Relaxed crystal structures

Cs5Co3O8 (C2), relaxed in r2SCAN+U:
{"group": "C2", "cell": {"a": 7.812, "b": 8.997, "c": 10.136, "beta": 105.88}, "sites": [["Co", "2a", 0, 0, 0], ["Co", "4c", 0.8348, 0.2631, 0.207], ["Cs", "2a", 0, 0.5369, 0], ["Cs", "4c", 0.3188, 0.2783, 0.2122], ["Cs", "4c", 0.7433, 0.4922, 0.46], ["O", "4c", 0.9312, 0.1103, 0.1293], ["O", "4c", 0.191, 0.8727, 0.066], ["O", "4c", 1.006, 0.3785, 0.2996], ["O", "4c", 0.7017, 0.2005, 0.3095]]}

Sr3Co3O8 (P-3m1), relaxed in r2SCAN+U:
{"group": "P-3m1", "cell": {"a": 5.552, "c": 7.085}, "sites": [["Sr", "1a", 0, 0, 0], ["Sr", "2d", "1/3", "2/3", 0.3603], ["Co", "1b", 0, 0, 0.5], ["Co", "2d", "1/3", "2/3", 0.7884], ["O", "2d", "1/3", "2/3", 0.0325], ["O", "6i", 0.1645, 0.8355, 0.6788]]}

Rb3Co2O5 (P1), relaxed in r2SCAN+U:
{"group": "P1", "cell": {"a": 5.729, "b": 5.734, "c": 7.709, "alpha": 90.06, "beta": 90.65, "gamma": 119.33}, "sites": [["Rb", "1a", 0, 0, 0], ["Rb", "1a", 0.3296, 0.69, 0.6477], ["Rb", "1a", 0.6606, 0.3728, 0.3259], ["Co", "1a", 0.0091, 0.0189, 0.5614], ["Co", "1a", 0.6785, 0.3492, 0.7587], ["O", "1a", 0.0832, 0.964, 0.3545], ["O", "1a", 0.3287, 0.1883, 0.704], ["O", "1a", 0.7397, 0.3348, 0.9786], ["O", "1a", 0.8239, 0.6873, 0.6838], ["O", "1a", 0.8247, 0.1907, 0.6234]]}
